Relaxed structures from a DFT study of an adatom of Ni on free-standing monolayer 2H-MoTe2

They can include metastable forms and reference structures, such as a clean host or a free molecule. Learned potentials proposed many of the starting structures, and made any amorphous part.

A slab (Mo36NiTe72, charge -1, net moment 1 μB), relaxed in r2SCAN+rVV10:
109
Lattice="21.2375 0 0 -10.6187 18.3922 0 0 0 20" pbc="T T F"
Te 3.537 2.046 7.749
Te 10.621 2.05 7.713
Te 17.704 2.047 7.749
Te 7.074 2.051 7.726
Te 14.167 2.051 7.726
Te -1.767 5.103 7.741
Te 1.77 5.103 7.74
Te 5.308 5.107 7.727
Te 8.85 5.114 7.712
Te 12.391 5.114 7.712
Te 15.932 5.107 7.727
Te -3.538 8.178 7.713
Te 0.002 8.17 7.723
Te 3.54 8.178 7.713
Te 7.081 8.179 7.712
Te 10.62 8.18 7.713
Te 14.159 8.179 7.712
Te -5.308 11.245 7.714
Te -1.769 11.243 7.712
Te 1.772 11.244 7.712
Te 5.311 11.245 7.713
Te 8.855 11.25 7.726
Te 12.385 11.25 7.725
Te -7.085 14.315 7.739
Te -3.545 14.314 7.721
Te 0.001 14.311 7.713
Te 3.548 14.315 7.721
Te 7.089 14.315 7.739
Te 10.62 14.314 7.75
Te -5.317 17.38 7.741
Te -1.769 17.376 7.712
Te 1.772 17.376 7.712
Te 5.32 17.38 7.74
Te 0.002 2.021 7.823
Te -8.87 17.387 7.82
Te 8.872 17.388 7.82
Mo 7.094 0.006 9.515
Mo 10.62 0.004 9.503
Mo 14.147 0.005 9.514
Mo 5.311 3.069 9.531
Mo 8.854 3.073 9.507
Mo 12.388 3.073 9.507
Mo 15.931 3.069 9.531
Mo -3.542 6.147 9.516
Mo 0.002 6.136 9.528
Mo 3.545 6.146 9.515
Mo 7.084 6.138 9.507
Mo 10.621 6.136 9.503
Mo 14.156 6.139 9.507
Mo -5.308 9.2 9.504
Mo -1.769 9.202 9.506
Mo 1.772 9.203 9.506
Mo 5.311 9.2 9.504
Mo 8.849 9.198 9.507
Mo 12.391 9.198 9.507
Mo -7.072 12.257 9.514
Mo -3.536 12.266 9.506
Mo 0.001 12.265 9.503
Mo 3.539 12.266 9.506
Mo 7.074 12.257 9.514
Mo 10.62 12.266 9.53
Mo -5.305 15.329 9.527
Mo -1.768 15.332 9.506
Mo 1.771 15.332 9.506
Mo 5.309 15.33 9.527
Mo 0.001 0 9.631
Mo 3.569 0.029 9.558
Mo 17.671 0.029 9.558
Mo 1.808 3.083 9.559
Mo 19.434 3.083 9.559
Mo 8.855 15.295 9.558
Mo 12.387 15.295 9.558
Te 10.621 2.048 11.296
Te 7.096 2.051 11.308
Te 14.146 2.05 11.307
Te 5.319 5.125 11.306
Te 8.854 5.116 11.297
Te 12.387 5.116 11.298
Te 15.921 5.125 11.307
Te -1.786 5.151 11.326
Te 1.789 5.15 11.326
Te -3.541 8.191 11.302
Te 0.002 8.191 11.304
Te 3.544 8.191 11.302
Te 7.08 8.18 11.298
Te 10.62 8.176 11.296
Te 14.16 8.18 11.298
Te -5.299 11.236 11.3
Te -1.766 11.246 11.297
Te 1.769 11.246 11.297
Te 5.302 11.236 11.3
Te 8.845 11.232 11.306
Te 12.396 11.232 11.307
Te -7.053 14.275 11.324
Te -3.527 14.304 11.304
Te 0.001 14.308 11.295
Te 3.53 14.304 11.304
Te 7.056 14.275 11.324
Te -5.266 17.372 11.323
Te -1.756 17.373 11.301
Te 1.759 17.372 11.301
Te 5.268 17.372 11.323
Te 3.564 2.061 11.354
Te 17.677 2.061 11.354
Te 0.003 2.187 11.4
Te 10.621 14.284 11.351
Te -8.722 17.301 11.402
Te 8.723 17.301 11.402
Ni -10.619 18.39 12.288

A slab (Mo36NiTe72, charge -2), relaxed in r2SCAN+rVV10:
109
Lattice="21.2375 0 0 -10.6187 18.3922 0 0 0 20" pbc="T T F"
Te 0.007 2.046 7.748
Te 7.089 2.049 7.715
Te 14.17 2.047 7.745
Te 3.543 2.051 7.734
Te 10.635 2.051 7.732
Te -1.76 5.104 7.745
Te 1.779 5.106 7.733
Te 5.318 5.113 7.722
Te 8.86 5.113 7.72
Te 12.399 5.107 7.731
Te 15.939 5.105 7.744
Te -3.53 8.171 7.723
Te 0.01 8.178 7.72
Te 3.55 8.179 7.716
Te 7.089 8.181 7.721
Te 10.628 8.179 7.715
Te 14.168 8.179 7.719
Te -5.301 11.244 7.72
Te -1.759 11.243 7.721
Te 1.78 11.244 7.72
Te 5.325 11.249 7.733
Te 8.853 11.249 7.732
Te 12.397 11.246 7.72
Te -7.077 14.315 7.724
Te -3.53 14.311 7.72
Te 0.016 14.313 7.723
Te 3.556 14.314 7.744
Te 7.089 14.313 7.747
Te 10.621 14.316 7.745
Te -8.846 17.38 7.745
Te -5.3 17.376 7.721
Te -1.76 17.375 7.721
Te 1.788 17.378 7.744
Te 17.708 2.025 7.824
Te 5.34 17.385 7.822
Te 8.84 17.387 7.823
Mo 3.562 0.005 9.518
Mo 7.089 0.011 9.508
Mo 10.617 0.005 9.517
Mo 1.774 3.066 9.534
Mo 5.327 3.068 9.511
Mo 8.852 3.069 9.51
Mo 12.404 3.067 9.532
Mo -3.53 6.142 9.529
Mo 0.017 6.145 9.518
Mo 3.552 6.142 9.511
Mo 7.09 6.136 9.507
Mo 10.627 6.142 9.51
Mo 14.162 6.145 9.516
Mo -5.296 9.199 9.509
Mo -1.764 9.198 9.509
Mo 1.784 9.198 9.507
Mo 5.315 9.197 9.51
Mo 8.864 9.196 9.51
Mo 12.394 9.199 9.506
Mo -7.07 12.272 9.509
Mo -3.53 12.266 9.506
Mo 0.009 12.27 9.509
Mo 3.543 12.256 9.517
Mo 7.089 12.272 9.533
Mo 10.633 12.257 9.517
Mo -8.833 15.329 9.53
Mo -5.303 15.329 9.51
Mo -1.757 15.328 9.509
Mo 1.773 15.327 9.529
Mo 0.04 0.036 9.559
Mo 14.14 0.035 9.556
Mo 17.708 0.004 9.625
Mo -1.717 3.08 9.558
Mo 15.895 3.081 9.556
Mo 5.33 15.29 9.557
Mo 8.847 15.292 9.558
Te 7.09 2.048 11.302
Te 3.563 2.051 11.307
Te 10.616 2.05 11.305
Te -1.743 5.15 11.321
Te 1.788 5.123 11.307
Te 5.322 5.115 11.297
Te 8.857 5.115 11.296
Te 12.391 5.124 11.305
Te 15.92 5.15 11.32
Te -3.53 8.19 11.307
Te 0.013 8.19 11.301
Te 3.549 8.18 11.301
Te 7.089 8.177 11.297
Te 10.63 8.18 11.3
Te 14.164 8.191 11.299
Te -5.299 11.245 11.295
Te -1.762 11.245 11.295
Te 1.771 11.236 11.301
Te 5.314 11.233 11.306
Te 8.863 11.233 11.306
Te 12.406 11.237 11.3
Te -7.06 14.304 11.308
Te -3.53 14.308 11.296
Te 0 14.303 11.308
Te 3.526 14.276 11.321
Te 10.651 14.278 11.322
Te -8.798 17.372 11.323
Te -5.287 17.372 11.301
Te -1.771 17.372 11.3
Te 1.741 17.372 11.32
Te 0.031 2.06 11.356
Te 14.147 2.06 11.354
Te 17.707 2.191 11.391
Te 7.088 14.286 11.355
Te 5.197 17.303 11.392
Te 8.981 17.305 11.396
Ni 17.707 0.005 12.285

A slab (Mo36NiTe72, charge -2), relaxed in r2SCAN+rVV10:
109
Lattice="21.2375 0 0 -10.6187 18.3922 0 0 0 20" pbc="T T F"
Te 0 2.036 7.747
Te 3.535 2.04 7.733
Te 7.08 2.038 7.717
Te 10.626 2.04 7.733
Te 14.161 2.037 7.746
Te -1.769 5.095 7.746
Te 1.77 5.096 7.734
Te 5.31 5.102 7.722
Te 8.851 5.102 7.722
Te 12.39 5.097 7.733
Te 15.93 5.095 7.746
Te -3.538 8.161 7.725
Te 0.001 8.168 7.722
Te 3.542 8.168 7.717
Te 7.081 8.169 7.723
Te 10.619 8.168 7.717
Te 14.159 8.168 7.721
Te -5.31 11.233 7.722
Te -1.768 11.233 7.722
Te 1.771 11.234 7.722
Te 5.316 11.238 7.734
Te 8.845 11.237 7.734
Te 12.389 11.234 7.722
Te -7.085 14.303 7.725
Te -3.539 14.3 7.722
Te 0.007 14.303 7.724
Te 3.547 14.304 7.746
Te 7.08 14.301 7.748
Te 10.613 14.303 7.746
Te -8.856 17.368 7.746
Te -5.309 17.364 7.721
Te -1.769 17.364 7.721
Te 1.778 17.368 7.745
Te 17.699 2.016 7.825
Te 5.329 17.375 7.825
Te 8.831 17.375 7.824
Mo 7.08 -0.002 9.508
Mo 1.767 3.056 9.534
Mo 5.317 3.057 9.512
Mo 8.843 3.058 9.512
Mo 12.394 3.057 9.533
Mo -3.538 6.133 9.531
Mo 0.007 6.135 9.519
Mo 3.543 6.132 9.512
Mo 7.081 6.124 9.509
Mo 10.618 6.131 9.512
Mo 14.153 6.135 9.518
Mo -5.305 9.188 9.511
Mo -1.772 9.189 9.511
Mo 1.775 9.188 9.509
Mo 5.306 9.185 9.512
Mo 8.855 9.185 9.512
Mo 12.386 9.188 9.509
Mo 3.535 12.245 9.518
Mo 10.625 12.244 9.519
Mo -7.078 12.26 9.511
Mo -3.538 12.255 9.508
Mo 0.001 12.26 9.511
Mo 7.08 12.261 9.534
Mo -8.842 15.316 9.531
Mo -5.313 15.318 9.511
Mo -1.765 15.319 9.511
Mo 1.764 15.317 9.53
Mo -7.066 18.387 9.519
Mo -0.012 18.387 9.518
Mo 0.032 0.025 9.558
Mo 14.127 0.026 9.558
Mo -1.725 3.071 9.558
Mo 15.885 3.071 9.558
Mo 5.322 15.278 9.558
Mo 8.839 15.278 9.558
Mo 7.081 18.386 9.626
Te 3.554 2.039 11.308
Te 7.08 2.036 11.303
Te 10.607 2.039 11.307
Te -1.751 5.139 11.323
Te 1.779 5.113 11.308
Te 5.313 5.104 11.299
Te 8.848 5.104 11.299
Te 12.382 5.113 11.307
Te 15.912 5.139 11.322
Te -3.538 8.18 11.31
Te 0.005 8.18 11.302
Te 3.54 8.169 11.303
Te 7.081 8.166 11.298
Te 10.621 8.168 11.303
Te 14.156 8.179 11.303
Te -5.307 11.234 11.298
Te -1.77 11.235 11.298
Te 1.763 11.225 11.302
Te 5.306 11.222 11.308
Te 8.855 11.221 11.308
Te 12.398 11.225 11.303
Te -7.068 14.293 11.31
Te -3.539 14.297 11.297
Te -0.009 14.293 11.309
Te 3.517 14.266 11.322
Te 10.642 14.265 11.323
Te -8.808 17.361 11.322
Te -5.297 17.362 11.302
Te -1.781 17.362 11.302
Te 1.73 17.361 11.322
Te 0.023 2.05 11.357
Te 14.136 2.051 11.356
Te 17.699 2.18 11.392
Te 7.08 14.274 11.356
Te 5.187 17.294 11.393
Te 8.973 17.293 11.395
Ni 7.08 18.385 12.283

A slab (Mo36NiTe72, charge -2), relaxed in r2SCAN+rVV10:
109
Lattice="21.2375 0 0 -10.6187 18.3922 0 0 0 20" pbc="T T F"
Te 7.08 2.044 7.731
Te 10.632 2.042 7.747
Te 0.007 2.088 7.722
Te 3.53 2.055 7.749
Te 1.773 5.12 7.74
Te 5.311 5.11 7.732
Te 8.854 5.106 7.733
Te 12.396 5.098 7.746
Te -3.539 8.169 7.736
Te -0.002 8.18 7.727
Te 3.536 8.175 7.727
Te 7.079 8.173 7.731
Te 10.618 8.176 7.733
Te 14.16 8.172 7.732
Te -5.307 11.237 7.734
Te -1.769 11.239 7.731
Te 1.763 11.238 7.727
Te 5.299 11.23 7.741
Te 8.834 11.245 7.747
Te 12.389 11.244 7.735
Te -7.066 14.298 7.719
Te -3.534 14.304 7.731
Te 0.004 14.307 7.736
Te 7.037 14.273 7.718
Te -5.31 17.367 7.739
Te -1.766 17.369 7.732
Te 14.18 2.03 7.772
Te 17.72 2.01 7.829
Te -1.767 5.108 7.763
Te 15.935 5.095 7.757
Te 3.539 14.303 7.763
Te 10.615 14.315 7.778
Te -8.852 17.374 7.768
Te 1.785 17.371 7.757
Te 5.349 17.367 7.83
Te 8.879 17.353 7.884
Mo 3.559 0.012 9.533
Mo 7.087 0.002 9.522
Mo 1.755 3.092 9.547
Mo 5.317 3.07 9.525
Mo 8.848 3.064 9.525
Mo 12.4 3.059 9.548
Mo -3.541 6.142 9.543
Mo 3.544 6.142 9.524
Mo 7.082 6.131 9.521
Mo 10.62 6.133 9.525
Mo 14.158 6.139 9.532
Mo 0.013 6.157 9.531
Mo -5.306 9.194 9.524
Mo -1.771 9.197 9.523
Mo 1.766 9.198 9.521
Mo 5.302 9.184 9.524
Mo 8.845 9.191 9.525
Mo 12.391 9.194 9.522
Mo 3.521 12.237 9.531
Mo 10.619 12.237 9.532
Mo -7.068 12.269 9.525
Mo -3.535 12.26 9.521
Mo -0.001 12.261 9.524
Mo 7.049 12.259 9.546
Mo -8.784 15.304 9.545
Mo -5.307 15.307 9.525
Mo -1.767 15.324 9.524
Mo 1.758 15.322 9.544
Mo -0.007 18.388 9.532
Mo 14.145 0.003 9.573
Mo 17.699 -0.001 9.634
Mo 0.083 0.147 9.572
Mo -1.713 3.08 9.57
Mo 15.918 3.073 9.572
Mo 8.745 15.184 9.572
Mo 5.324 15.268 9.57
Te 7.08 2.042 11.316
Te 10.613 2.042 11.321
Te 3.548 2.056 11.318
Te 1.782 5.138 11.326
Te 5.314 5.112 11.313
Te 8.85 5.109 11.313
Te 12.387 5.116 11.322
Te 15.917 5.139 11.337
Te -1.75 5.151 11.331
Te -3.539 8.188 11.324
Te 0.001 8.191 11.321
Te 3.535 8.176 11.317
Te 7.078 8.17 11.315
Te 10.62 8.177 11.313
Te 14.157 8.184 11.318
Te -5.304 11.238 11.312
Te -1.771 11.24 11.314
Te 1.755 11.229 11.322
Te 5.289 11.214 11.325
Te 8.843 11.229 11.319
Te 12.397 11.235 11.315
Te -7.049 14.288 11.343
Te -3.534 14.3 11.315
Te -0.012 14.297 11.324
Te 3.511 14.266 11.331
Te 10.643 14.276 11.32
Te 9.011 17.276 11.348
Te -8.805 17.368 11.33
Te -5.298 17.365 11.312
Te -1.777 17.366 11.318
Te 1.738 17.364 11.339
Te 14.156 2.044 11.36
Te 0.03 2.106 11.407
Te 17.719 2.171 11.416
Te 7.034 14.244 11.412
Te 5.21 17.287 11.416
Ni 7.127 18.365 12.282

A slab (Mo36NiTe72, charge -2, net moment 2 μB), relaxed in r2SCAN+rVV10:
109
Lattice="21.2375 0 0 -10.6187 18.3922 0 0 0 20" pbc="T T F"
Te 7.081 2.044 7.732
Te 10.631 2.042 7.749
Te 0.006 2.083 7.728
Te 1.773 5.118 7.742
Te 5.311 5.11 7.734
Te 8.854 5.107 7.736
Te 12.395 5.098 7.748
Te -3.539 8.167 7.738
Te -0.003 8.178 7.73
Te 3.536 8.174 7.729
Te 7.078 8.174 7.732
Te 10.617 8.177 7.735
Te 14.159 8.172 7.735
Te -5.308 11.237 7.737
Te -1.769 11.238 7.733
Te 1.762 11.236 7.729
Te 5.299 11.23 7.744
Te 8.833 11.248 7.75
Te 12.388 11.246 7.736
Te -7.064 14.299 7.72
Te -3.533 14.303 7.733
Te 0.005 14.305 7.738
Te 7.032 14.274 7.717
Te -5.308 17.366 7.742
Te -1.765 17.369 7.736
Te 14.178 2.029 7.774
Te 17.718 2.007 7.83
Te 3.53 2.054 7.754
Te -1.767 5.104 7.765
Te 15.934 5.093 7.76
Te 3.538 14.302 7.764
Te 10.615 14.323 7.786
Te -8.847 17.373 7.767
Te 1.785 17.37 7.759
Te 5.347 17.367 7.831
Te 8.877 17.353 7.888
Mo 3.56 0.008 9.535
Mo 7.087 0.004 9.525
Mo 1.753 3.091 9.549
Mo 5.319 3.07 9.527
Mo 8.847 3.064 9.527
Mo -3.54 6.14 9.545
Mo 3.544 6.141 9.526
Mo 7.082 6.131 9.524
Mo 10.62 6.133 9.527
Mo 14.156 6.138 9.534
Mo 0.013 6.154 9.533
Mo -5.306 9.191 9.526
Mo -1.772 9.195 9.526
Mo 1.766 9.196 9.523
Mo 5.3 9.182 9.526
Mo 8.844 9.192 9.526
Mo 12.389 9.196 9.523
Mo 3.52 12.236 9.533
Mo 10.621 12.239 9.533
Mo -7.069 12.272 9.527
Mo -3.534 12.26 9.523
Mo 0 12.26 9.526
Mo 7.047 12.263 9.548
Mo -8.774 15.312 9.548
Mo -5.305 15.304 9.528
Mo -1.765 15.322 9.527
Mo 1.759 15.322 9.546
Mo -0.005 18.387 9.534
Mo 14.145 0.002 9.575
Mo 17.693 -0.001 9.638
Mo 0.092 0.136 9.575
Mo -1.718 3.076 9.572
Mo 12.4 3.06 9.55
Mo 15.917 3.07 9.574
Mo 8.734 15.183 9.574
Mo 5.32 15.27 9.572
Te 7.08 2.043 11.319
Te 10.612 2.042 11.323
Te 3.548 2.055 11.319
Te -1.749 5.148 11.333
Te 1.782 5.136 11.329
Te 5.314 5.113 11.316
Te 8.85 5.11 11.315
Te 12.386 5.116 11.324
Te 15.917 5.138 11.338
Te -3.539 8.186 11.326
Te 0 8.19 11.323
Te 3.534 8.175 11.319
Te 7.078 8.17 11.317
Te 10.618 8.178 11.315
Te 14.156 8.184 11.319
Te -5.305 11.237 11.313
Te -1.771 11.238 11.316
Te 1.754 11.227 11.324
Te 5.289 11.213 11.326
Te 8.843 11.232 11.32
Te 12.396 11.237 11.318
Te -7.046 14.288 11.347
Te -3.532 14.299 11.318
Te -0.011 14.295 11.326
Te 3.51 14.265 11.334
Te 10.643 14.283 11.315
Te 9.01 17.274 11.349
Te -8.799 17.367 11.337
Te -5.296 17.363 11.314
Te -1.777 17.366 11.32
Te 1.737 17.363 11.342
Te 14.155 2.043 11.363
Te 0.029 2.1 11.407
Te 17.717 2.17 11.421
Te 7.03 14.244 11.417
Te 5.208 17.286 11.421
Ni 7.125 18.364 12.283

A slab (Mo36NiTe72), relaxed in r2SCAN+rVV10:
109
Lattice="21.2375 0 0 -10.6187 18.3922 0 0 0 20" pbc="T T F"
Te 7.08 2.044 8.141
Te 10.618 2.044 8.142
Te 8.849 5.109 8.14
Te -1.771 5.166 8.123
Te 3.54 8.175 8.141
Te 7.08 8.173 8.139
Te 10.617 8.173 8.14
Te 14.156 8.174 8.142
Te -5.308 11.24 8.14
Te -1.771 11.243 8.14
Te 1.766 11.241 8.141
Te 5.309 11.238 8.141
Te 12.387 11.238 8.142
Te -3.538 14.303 8.14
Te -0.004 14.303 8.14
Te -8.801 17.341 8.122
Te 5.259 17.342 8.125
Te -1.77 17.367 8.141
Te 3.527 2.036 8.179
Te 14.17 2.035 8.182
Te 1.756 5.102 8.179
Te 5.3 5.104 8.156
Te 12.397 5.103 8.158
Te 15.94 5.101 8.181
Te -3.544 8.18 8.164
Te 0.003 8.181 8.163
Te 8.848 11.249 8.157
Te -7.077 14.298 8.164
Te 3.535 14.298 8.164
Te 7.077 14.319 8.18
Te 10.618 14.319 8.179
Te -5.303 17.37 8.163
Te 1.762 17.37 8.165
Te -0.019 2.033 8.316
Te 17.715 2.032 8.319
Te 8.847 17.391 8.318
Mo 7.094 0.005 9.942
Mo 10.602 0.005 9.943
Mo 5.322 3.053 9.95
Mo 8.848 3.066 9.936
Mo 3.535 6.148 9.95
Mo 7.081 6.131 9.936
Mo 10.616 6.132 9.937
Mo -1.77 9.216 9.947
Mo 1.781 9.207 9.941
Mo 5.31 9.195 9.936
Mo 8.848 9.193 9.936
Mo 12.386 9.195 9.936
Mo 15.915 9.208 9.942
Mo 3.535 12.244 9.942
Mo 14.161 12.244 9.942
Mo -3.538 12.263 9.937
Mo -0.004 12.263 9.938
Mo -5.293 15.317 9.946
Mo -1.771 15.323 9.938
Mo 1.751 15.316 9.948
Mo 1.817 3.093 9.999
Mo 12.375 3.052 9.952
Mo 15.879 3.093 10.002
Mo -1.77 3.304 10.049
Mo -3.519 6.148 9.974
Mo -0.023 6.149 9.973
Mo 14.162 6.148 9.952
Mo 7.061 12.256 9.951
Mo 10.635 12.256 9.951
Mo -8.825 15.337 9.973
Mo 5.282 15.336 9.975
Mo 8.848 15.27 10
Mo -10.412 18.273 10.048
Mo -7.075 18.364 9.972
Mo 3.534 18.364 9.975
Mo 6.871 18.272 10.05
Ni 19.468 1.021 10.681
Te 7.094 2.044 11.741
Te 10.601 2.044 11.742
Te 5.315 5.112 11.732
Te 8.848 5.111 11.73
Te 12.382 5.112 11.733
Te -3.55 8.213 11.743
Te 0.009 8.213 11.743
Te 3.547 8.187 11.741
Te 7.08 8.172 11.73
Te 10.616 8.173 11.731
Te 14.149 8.188 11.742
Te -5.305 11.243 11.739
Te 1.763 11.242 11.738
Te 5.301 11.225 11.742
Te 8.848 11.232 11.732
Te 12.395 11.225 11.741
Te -1.771 11.253 11.74
Te -7.052 14.277 11.742
Te -3.53 14.298 11.74
Te -0.013 14.298 11.74
Te 3.509 14.276 11.743
Te -5.272 17.359 11.742
Te -1.771 17.363 11.739
Te 1.73 17.359 11.744
Te 3.582 2.033 11.765
Te 14.114 2.032 11.768
Te 1.782 5.152 11.765
Te 15.915 5.152 11.767
Te 7.047 14.272 11.767
Te 10.649 14.272 11.766
Te 0.106 2.105 11.876
Te 17.591 2.105 11.878
Te -1.77 5.252 11.862
Te 8.848 17.246 11.877
Te -8.726 17.299 11.861
Te 5.185 17.298 11.863

A slab (Mo36NiTe72), relaxed in HSE06:
109
Lattice="21.0747 0 0 -10.5374 18.2512 0 0 0 20" pbc="T T F"
Te 7.027 2.03 8.145
Te 10.537 2.03 8.142
Te -1.755 5.127 8.134
Te 8.782 5.073 8.143
Te 3.516 8.114 8.146
Te 7.027 8.113 8.142
Te 10.537 8.112 8.141
Te 14.049 8.114 8.143
Te -5.264 11.154 8.141
Te -1.754 11.156 8.143
Te 1.755 11.155 8.142
Te 5.269 11.154 8.143
Te 12.296 11.153 8.143
Te -3.508 14.194 8.142
Te -0.002 14.195 8.14
Te -8.728 17.21 8.13
Te -1.756 17.236 8.141
Te 5.222 17.211 8.132
Te 3.502 2.022 8.189
Te 14.063 2.021 8.184
Te 1.745 5.065 8.189
Te 5.26 5.066 8.164
Te 12.304 5.066 8.162
Te 15.819 5.065 8.184
Te -3.514 8.116 8.169
Te 0.006 8.117 8.17
Te 8.782 11.167 8.161
Te -7.018 14.19 8.168
Te 3.509 14.191 8.166
Te 7.024 14.211 8.184
Te 10.542 14.211 8.183
Te -5.26 17.24 8.168
Te 1.75 17.239 8.166
Te -0.018 2.018 8.344
Te 17.585 2.017 8.343
Te 8.785 17.261 8.342
Mo 7.044 0.007 9.938
Mo 10.52 0.007 9.936
Mo 5.285 3.029 9.949
Mo 8.783 3.045 9.932
Mo 12.28 3.028 9.947
Mo 3.509 6.106 9.95
Mo 7.029 6.087 9.932
Mo 10.536 6.088 9.931
Mo 14.057 6.105 9.947
Mo -1.754 9.147 9.944
Mo 1.771 9.14 9.938
Mo 5.272 9.128 9.932
Mo 8.783 9.124 9.931
Mo 12.292 9.126 9.93
Mo 15.794 9.138 9.937
Mo 14.057 12.149 9.936
Mo -3.508 12.17 9.932
Mo -0.002 12.172 9.932
Mo 3.509 12.151 9.936
Mo 7.005 12.164 9.946
Mo 10.56 12.164 9.946
Mo -5.247 15.201 9.942
Mo -1.754 15.207 9.931
Mo 1.737 15.2 9.941
Mo 1.813 3.075 10.005
Mo 15.75 3.076 10
Mo -3.491 6.102 9.975
Mo -0.02 6.105 9.977
Mo 8.784 15.142 9.999
Mo -8.751 15.219 9.973
Mo 5.241 15.219 9.971
Mo -7.016 18.223 9.975
Mo 3.507 18.224 9.972
Mo -1.755 3.294 10.06
Mo -10.315 18.125 10.057
Mo 6.811 18.126 10.056
Ni 19.323 1.014 10.684
Te 7.046 2.029 11.731
Te 10.521 2.029 11.73
Te 5.278 5.076 11.722
Te 8.783 5.074 11.718
Te 12.288 5.075 11.719
Te 3.524 8.13 11.731
Te 7.029 8.113 11.719
Te 10.536 8.112 11.718
Te 14.041 8.129 11.73
Te -3.522 8.154 11.732
Te 0.013 8.156 11.734
Te 5.26 11.141 11.73
Te 8.782 11.148 11.718
Te 12.305 11.139 11.729
Te -5.26 11.157 11.727
Te -1.754 11.169 11.727
Te 1.751 11.16 11.727
Te -6.99 14.165 11.731
Te -3.498 14.189 11.727
Te -0.012 14.19 11.727
Te 3.481 14.167 11.73
Te -5.223 17.226 11.733
Te -1.754 17.231 11.726
Te 1.714 17.227 11.73
Te 3.563 2.018 11.76
Te 14.002 2.017 11.757
Te 1.773 5.119 11.761
Te 15.791 5.118 11.76
Te 6.992 14.161 11.756
Te 10.574 14.16 11.757
Te 0.116 2.094 11.87
Te 17.448 2.092 11.864
Te -1.756 5.226 11.863
Te 8.782 17.103 11.863
Te -8.643 17.159 11.862
Te 5.135 17.16 11.858

A slab (Mo36NiTe72, charge +1, net moment 1 μB), relaxed in HSE06:
109
Lattice="21.0747 0 0 -10.5374 18.2512 0 0 0 20" pbc="T T F"
Te 3.507 2.026 7.723
Te 7.02 2.03 7.704
Te 10.538 2.027 7.692
Te 14.054 2.029 7.705
Te 17.567 2.027 7.723
Te -1.758 5.061 7.716
Te 1.757 5.062 7.714
Te 5.267 5.063 7.704
Te 8.78 5.07 7.69
Te 12.294 5.071 7.689
Te 15.809 5.063 7.704
Te -3.511 8.112 7.689
Te 0 8.102 7.701
Te 3.51 8.112 7.689
Te 7.026 8.113 7.692
Te 10.538 8.11 7.69
Te 14.048 8.111 7.693
Te -5.268 11.152 7.689
Te -1.758 11.153 7.691
Te 1.758 11.155 7.691
Te 5.269 11.153 7.69
Te 8.784 11.157 7.704
Te 12.29 11.158 7.704
Te -7.034 14.199 7.716
Te -3.519 14.2 7.701
Te 0.001 14.195 7.69
Te 3.518 14.2 7.7
Te 7.034 14.201 7.717
Te 10.538 14.198 7.723
Te -5.275 17.24 7.713
Te -1.758 17.237 7.69
Te 1.758 17.238 7.691
Te 5.278 17.241 7.716
Te 0.001 1.996 7.798
Te -8.806 17.254 7.798
Te 8.807 17.253 7.799
Mo 3.546 0.02 9.529
Mo 7.036 -0.001 9.489
Mo 17.533 0.024 9.53
Mo 5.267 3.037 9.503
Mo 8.787 3.045 9.482
Mo 12.289 3.048 9.483
Mo 15.807 3.038 9.504
Mo 1.788 3.06 9.528
Mo 19.288 3.056 9.53
Mo -3.518 6.099 9.489
Mo -0.001 6.079 9.501
Mo 3.518 6.097 9.489
Mo 7.028 6.087 9.482
Mo 10.536 6.08 9.48
Mo 14.048 6.083 9.483
Mo -5.267 9.124 9.479
Mo -1.757 9.126 9.482
Mo 1.758 9.129 9.482
Mo 5.265 9.124 9.479
Mo 8.785 9.122 9.483
Mo 12.289 9.124 9.483
Mo -7.013 12.156 9.489
Mo -3.515 12.166 9.482
Mo -0.001 12.166 9.479
Mo 3.516 12.166 9.482
Mo 7.015 12.159 9.49
Mo 10.536 12.166 9.504
Mo -5.27 15.209 9.501
Mo -1.75 15.211 9.482
Mo 1.752 15.212 9.482
Mo 5.267 15.208 9.502
Mo 8.79 15.175 9.53
Mo 12.287 15.177 9.529
Mo -0.001 18.247 9.48
Mo 3.504 18.249 9.49
Mo -10.537 18.248 9.618
Te 3.532 2.04 11.32
Te 7.039 2.029 11.278
Te 10.538 2.026 11.27
Te 14.035 2.029 11.278
Te 17.543 2.042 11.322
Te -1.776 5.105 11.295
Te 1.775 5.106 11.296
Te 5.276 5.079 11.277
Te 8.783 5.072 11.271
Te 12.291 5.073 11.272
Te 15.799 5.08 11.278
Te -3.515 8.124 11.276
Te 0 8.121 11.274
Te 3.514 8.123 11.276
Te 7.025 8.113 11.269
Te 10.538 8.106 11.272
Te 14.049 8.112 11.268
Te -5.259 11.143 11.276
Te 5.26 11.144 11.276
Te 8.774 11.141 11.278
Te 12.3 11.142 11.278
Te -1.756 11.154 11.269
Te 1.755 11.156 11.27
Te -7.004 14.162 11.294
Te -3.502 14.191 11.275
Te 0 14.192 11.271
Te 3.501 14.19 11.276
Te 7.004 14.163 11.295
Te 10.539 14.169 11.322
Te -5.228 17.234 11.296
Te -1.747 17.234 11.275
Te 1.746 17.235 11.275
Te 5.231 17.234 11.296
Te 0.001 2.168 11.364
Te -8.655 17.167 11.365
Te 8.661 17.167 11.365
Ni 0.005 -0.001 12.311
